Relaxed surfaces of ZnGa3Co4 (Im-3m)

Miller indices refer to the conventional cell with roughly a = 5.7 Å. A slab's termination, or an adsorbate's site, needn't be the most stable one. Unless it was free, the lattice is the bulk crystal's, which may come from another functional.

A (110) slab (12 Co, 9 Ga and 3 Zn atoms), relaxed in r2SCAN with the first 8 atoms held:
24
Lattice="4.9522 0 0 -1.7516 4.6321 0 0 0 24.1953" pbc="T T F"
Co -0.725 2.212 11.08
Zn 1.752 2.212 11.08
Ga -1.6 4.528 11.08
Co 0.876 4.528 11.08
Co 1.027 1.001 13.115
Ga 3.503 1.001 13.115
Ga 0.151 3.317 13.115
Co 2.627 3.317 13.115
Zn 4.873 0.055 6.832
Ga 1.525 2.368 6.843
Co 2.393 0.058 7.066
Co 3.993 2.374 7.066
Co 0.863 1.094 9.013
Co 2.482 3.438 9.013
Ga 3.345 1.111 9.073
Ga 0.017 3.41 9.07
Co -0.568 2.105 15.143
Ga 1.9 2.109 15.149
Co 1.031 4.419 15.143
Zn -1.449 4.423 15.15
Co 1.219 0.889 17.172
Co 2.8 3.177 17.172
Ga 3.7 0.865 17.307
Ga 0.313 3.205 17.319

A (211) slab (20 Co, 15 Ga and 5 Zn atoms, net moment 2.1 μB), relaxed in r2SCAN:
40
Lattice="4.9522 0 0 0 7.9625 0 0 0 25.8588" pbc="T T F"
Ga 0.086 5.987 6.989
Co 2.552 5.93 7.181
Zn 3.492 0.091 8.085
Ga 3.542 3.874 8.115
Co 1.028 4.033 8.174
Co 0.989 7.896 8.213
Ga 1.91 1.986 9.23
Co 4.422 1.988 9.339
Co 4.341 5.997 9.425
Ga 1.888 5.964 9.477
Co 2.787 0.031 10.532
Co 2.77 3.958 10.546
Ga 0.304 0.015 10.582
Zn 0.291 3.981 10.558
Co 1.192 1.997 11.734
Ga 3.668 1.996 11.728
Ga 3.641 5.976 11.744
Co 1.16 5.973 11.777
Zn 2.054 0.013 12.929
Co 4.53 0.006 12.929
Ga 2.054 3.976 12.929
Co 4.53 3.984 12.929
Ga 0.441 1.996 14.13
Co 2.917 1.997 14.125
Ga 0.467 5.976 14.115
Co 2.948 5.973 14.081
Co 1.321 0.031 15.327
Ga 3.805 0.015 15.277
Co 1.338 3.958 15.313
Zn 3.818 3.981 15.301
Ga 2.22 5.964 16.382
Co 4.72 5.997 16.433
Co 4.639 1.988 16.52
Ga 2.199 1.986 16.629
Co 3.12 7.896 17.646
Ga 0.567 3.874 17.743
Co 3.081 4.033 17.685
Zn 0.616 0.091 17.774
Co 1.557 5.93 18.678
Ga 4.022 5.987 18.87

A (321) slab (28 Co, 21 Ga and 7 Zn atoms, net moment 1.8 μB), relaxed in r2SCAN with the first 24 atoms held:
56
Lattice="4.9522 0 0 -1.7516 12.1762 0 0 0 25.6328" pbc="T T F"
Ga 0.151 1.262 10.881
Co 2.627 1.262 10.881
Co -0.725 7.35 10.881
Ga 1.752 7.35 10.881
Ga 0.151 5.167 11.655
Co 2.627 5.167 11.655
Co -0.725 11.255 11.655
Zn 1.752 11.255 11.655
Co 1.027 2.984 12.429
Ga 3.503 2.984 12.429
Ga 0.151 9.072 12.429
Co 2.627 9.072 12.429
Ga 1.903 0.802 13.203
Co 4.379 0.802 13.203
Co 1.027 6.89 13.203
Zn 3.503 6.89 13.203
Co -0.573 4.707 13.978
Ga 1.903 4.707 13.978
Ga -1.449 10.795 13.978
Co 1.027 10.795 13.978
Zn 0.303 2.524 14.752
Co 2.779 2.524 14.752
Co -0.573 8.612 14.752
Ga 1.903 8.612 14.752
Zn 3.139 12.165 6.947
Co 0.665 12.166 7.188
Ga 1.599 9.888 7.657
Co -0.902 10.04 7.801
Zn -0.009 7.779 8.388
Co 0.856 1.64 8.549
Ga 3.371 1.865 8.476
Co 2.481 7.814 8.608
Ga 3.333 5.568 9.197
Co 2.474 11.688 9.342
Co 0.832 5.676 9.353
Ga 0.032 11.683 9.424
Zn 1.76 3.471 9.969
Co 4.247 3.454 10.082
Co 0.875 9.504 10.095
Ga 3.36 9.529 10.124
Co 1.178 0.348 15.513
Ga 3.647 0.354 15.518
Ga 0.271 6.405 15.616
Co 2.731 6.412 15.587
Zn 0.315 10.365 16.234
Co 1.2 4.232 16.287
Co 2.805 10.355 16.255
Ga 3.665 4.3 16.423
Co 4.486 2.078 17.058
Ga 3.625 8.059 17.138
Co 1.169 8.183 17.076
Ga 2.004 2.138 17.196
Co 1.133 12.103 17.821
Ga -1.349 12.156 17.936
Co -0.467 9.933 18.454
Ga 1.965 9.917 18.594

A (111) slab (28 Co, 21 Ga and 7 Zn atoms, net moment 0.1 μB), relaxed in r2SCAN with the first 20 atoms held:
56
Lattice="7.9625 0 0 3.9812 7.1097 0 0 0 25.5648" pbc="T T F"
Zn 3.981 2.019 11.133
Ga 7.962 2.019 11.133
Ga 5.972 5.573 11.133
Ga 9.953 5.573 11.133
Co 1.991 0.799 11.958
Co 5.972 0.799 11.958
Co 3.981 4.353 11.958
Co 7.962 4.353 11.958
Ga 1.991 3.133 12.782
Ga 5.972 3.133 12.782
Zn 3.981 6.688 12.782
Ga 7.962 6.688 12.782
Co 3.981 1.913 13.607
Co 7.962 1.913 13.607
Co 5.972 5.468 13.607
Co 9.953 5.468 13.607
Ga 1.991 0.693 14.432
Ga 5.972 0.693 14.432
Ga 3.981 4.248 14.432
Zn 7.962 4.248 14.432
Co 5.95 0.926 7.227
Co 3.962 4.491 7.223
Ga 6.142 3.398 7.715
Zn 4.17 6.974 7.654
Ga 1.845 3.284 7.762
Ga 7.866 6.736 7.756
Co 4.028 2.167 8.54
Co 10.081 5.766 8.57
Co 7.922 2.091 8.671
Co 5.921 5.633 8.673
Ga 2.007 0.902 9.374
Zn 7.998 4.476 9.359
Ga 5.944 0.923 9.593
Ga 3.98 4.421 9.594
Co 1.97 3.219 10.294
Co 6.004 3.264 10.336
Co 3.991 6.813 10.31
Co 7.943 6.778 10.293
Co 1.974 3.009 15.235
Co 7.941 6.566 15.231
Co 5.999 3.053 15.272
Co 3.994 6.596 15.278
Zn 4.009 1.814 15.981
Ga 9.936 5.359 15.969
Ga 7.949 1.807 16.185
Ga 5.956 5.369 16.181
Co 2.041 0.639 16.879
Co 7.978 4.173 16.926
Co 5.92 0.522 16.999
Co 3.901 4.093 16.994
Ga 6.049 3.011 17.807
Zn 4.097 6.546 17.803
Ga 1.836 2.87 17.866
Ga 7.808 6.455 17.863
Co 9.95 5.319 18.333
Co 3.984 1.784 18.351
